Relaxed structures: Sr2Mn2OSe2F2

In Sr2Mn2OSe2F2, every Se atom was replaced by S or Te. Each began in the structure of Sr2Mn2OSe2F2, and the atoms and the lattice relaxed within its symmetry.

Sr2Mn2OSe2F2 (I4/mmm), spin-polarized, relaxed in HSE06 (our DFT code):
{"group": "I4/mmm", "cell": {"a": 4.148, "c": 19.043}, "sites": [["F", "4d", 0, 0.5, 0.25], ["Mn", "4c", 0, 0.5, 0], ["O", "2a", 0, 0, 0], ["Se", "4e", 0, 0, 0.4002], ["Sr", "4e", 0, 0, 0.1771]]}

Sr2Mn2OSe2F2 (I4/mmm), spin-polarized, relaxed in vdW-DF2 (VASP):
{"group": "I4/mmm", "cell": {"a": 4.188, "c": 19.778}, "sites": [["F", "4d", 0, 0.5, 0.25], ["Mn", "4c", 0, 0.5, 0], ["O", "2a", 0, 0, 0], ["Se", "4e", 0, 0, 0.3996], ["Sr", "4e", 0, 0, 0.1773]]}

Sr2Mn2OS2F2 (I4/mmm), spin-polarized, relaxed in PBEsol (our DFT code):
{"group": "I4/mmm", "cell": {"a": 3.998, "c": 18.172}, "sites": [["F", "4d", 0, 0.5, 0.25], ["Mn", "4c", 0, 0.5, 0], ["O", "2a", 0, 0, 0], ["S", "4e", 0, 0, 0.4042], ["Sr", "4e", 0, 0, 0.1719]]}

Sr2Mn2OS2F2 (I4/mmm), spin-polarized, relaxed in r2SCAN (our DFT code):
{"group": "I4/mmm", "cell": {"a": 4.075, "c": 18.288}, "sites": [["F", "4d", 0, 0.5, 0.25], ["Mn", "4c", 0, 0.5, 0], ["O", "2a", 0, 0, 0], ["S", "4e", 0, 0, 0.403], ["Sr", "4e", 0, 0, 0.1731]]}

Sr2Mn2OS2F2 (I4/mmm), spin-polarized, relaxed in vdW-DF2 (VASP):
{"group": "I4/mmm", "cell": {"a": 4.131, "c": 18.939}, "sites": [["F", "4d", 0, 0.5, 0.25], ["Mn", "4c", 0, 0.5, 0], ["O", "2a", 0, 0, 0], ["S", "4e", 0, 0, 0.4023], ["Sr", "4e", 0, 0, 0.1732]]}

Sr2Mn2OS2F2 (I4/mmm), spin-polarized, relaxed in r2SCAN+rVV10 (our DFT code):
{"group": "I4/mmm", "cell": {"a": 4.063, "c": 18.1}, "sites": [["F", "4d", 0, 0.5, 0.25], ["Mn", "4c", 0, 0.5, 0], ["O", "2a", 0, 0, 0], ["S", "4e", 0, 0, 0.4024], ["Sr", "4e", 0, 0, 0.1729]]}

Sr2Mn2OS2F2 (I4/mmm), spin-polarized, relaxed in HISS (our DFT code):
{"group": "I4/mmm", "cell": {"a": 4.096, "c": 18.26}, "sites": [["F", "4d", 0, 0.5, 0.25], ["Mn", "4c", 0, 0.5, 0], ["O", "2a", 0, 0, 0], ["S", "4e", 0, 0, 0.4025], ["Sr", "4e", 0, 0, 0.1738]]}

Sr2Mn2OTe2F2 (I4/mmm), spin-polarized, relaxed in PBEsol (our DFT code):
{"group": "I4/mmm", "cell": {"a": 4.115, "c": 20.44}, "sites": [["F", "4d", 0, 0.5, 0.25], ["Mn", "4c", 0, 0.5, 0], ["O", "2a", 0, 0, 0], ["Sr", "4e", 0, 0, 0.1827], ["Te", "4e", 0, 0, 0.3997]]}

Sr2Mn2OTe2F2 (I4/mmm), spin-polarized, relaxed in r2SCAN (our DFT code):
{"group": "I4/mmm", "cell": {"a": 4.209, "c": 20.519}, "sites": [["F", "4d", 0, 0.5, 0.25], ["Mn", "4c", 0, 0.5, 0], ["O", "2a", 0, 0, 0], ["Sr", "4e", 0, 0, 0.1838], ["Te", "4e", 0, 0, 0.398]]}

Sr2Mn2OTe2F2 (I4/mmm), spin-polarized, relaxed in vdW-DF2 (VASP):
{"group": "I4/mmm", "cell": {"a": 4.268, "c": 21.368}, "sites": [["F", "4d", 0, 0.5, 0.25], ["Mn", "4c", 0, 0.5, 0], ["O", "2a", 0, 0, 0], ["Sr", "4e", 0, 0, 0.1841], ["Te", "4e", 0, 0, 0.3977]]}

Sr2Mn2OTe2F2 (I4/mmm), spin-polarized, relaxed in r2SCAN+rVV10 (our DFT code):
{"group": "I4/mmm", "cell": {"a": 4.196, "c": 20.293}, "sites": [["F", "4d", 0, 0.5, 0.25], ["Mn", "4c", 0, 0.5, 0], ["O", "2a", 0, 0, 0], ["Sr", "4e", 0, 0, 0.1836], ["Te", "4e", 0, 0, 0.3975]]}

Sr2Mn2OTe2F2 (I4/mmm), spin-polarized, relaxed in HISS (our DFT code):
{"group": "I4/mmm", "cell": {"a": 4.232, "c": 20.514}, "sites": [["F", "4d", 0, 0.5, 0.25], ["Mn", "4c", 0, 0.5, 0], ["O", "2a", 0, 0, 0], ["Sr", "4e", 0, 0, 0.1844], ["Te", "4e", 0, 0, 0.397]]}

Sr2Mn2OTe2F2 (I4/mmm), held on the lattice of Sr2Mn2OSe2F2, spin-polarized, relaxed in HSE06 (our DFT code):
{"group": "I4/mmm", "cell": {"a": 4.148, "c": 19.044}, "sites": [["F", "4d", 0, 0.5, 0.25], ["Mn", "4c", 0, 0.5, 0], ["O", "2a", 0, 0, 0], ["Sr", "4e", 0, 0, 0.1818], ["Te", "4e", 0, 0, 0.3946]]}

Sr2Mn2OTe2F2 (I4/mmm), held on the lattice of Sr2Mn2OSe2F2, spin-polarized, relaxed in PBEsol (our DFT code):
{"group": "I4/mmm", "cell": {"a": 4.05, "c": 18.884}, "sites": [["F", "4d", 0, 0.5, 0.25], ["Mn", "4c", 0, 0.5, 0], ["O", "2a", 0, 0, 0], ["Sr", "4e", 0, 0, 0.18], ["Te", "4e", 0, 0, 0.3976]]}

Sr2Mn2OTe2F2 (I4/mmm), held on the lattice of Sr2Mn2OSe2F2, spin-polarized, relaxed in r2SCAN (our DFT code):
{"group": "I4/mmm", "cell": {"a": 4.128, "c": 18.976}, "sites": [["F", "4d", 0, 0.5, 0.25], ["Mn", "4c", 0, 0.5, 0], ["O", "2a", 0, 0, 0], ["Sr", "4e", 0, 0, 0.1816], ["Te", "4e", 0, 0, 0.3951]]}

Sr2Mn2OTe2F2 (I4/mmm), held on the lattice of Sr2Mn2OSe2F2, spin-polarized, relaxed in vdW-DF2 (VASP):
{"group": "I4/mmm", "cell": {"a": 4.188, "c": 19.783}, "sites": [["F", "4d", 0, 0.5, 0.25], ["Mn", "4c", 0, 0.5, 0], ["O", "2a", 0, 0, 0], ["Sr", "4e", 0, 0, 0.1816], ["Te", "4e", 0, 0, 0.3957]]}

Sr2Mn2OTe2F2 (I4/mmm), held on the lattice of Sr2Mn2OSe2F2, spin-polarized, relaxed in r2SCAN+rVV10 (our DFT code):
{"group": "I4/mmm", "cell": {"a": 4.117, "c": 18.764}, "sites": [["F", "4d", 0, 0.5, 0.25], ["Mn", "4c", 0, 0.5, 0], ["O", "2a", 0, 0, 0], ["Sr", "4e", 0, 0, 0.1813], ["Te", "4e", 0, 0, 0.3946]]}

Sr2Mn2OTe2F2 (I4/mmm), held on the lattice of Sr2Mn2OSe2F2, spin-polarized, relaxed in HISS (our DFT code):
{"group": "I4/mmm", "cell": {"a": 4.149, "c": 18.972}, "sites": [["F", "4d", 0, 0.5, 0.25], ["Mn", "4c", 0, 0.5, 0], ["O", "2a", 0, 0, 0], ["Sr", "4e", 0, 0, 0.1823], ["Te", "4e", 0, 0, 0.3939]]}
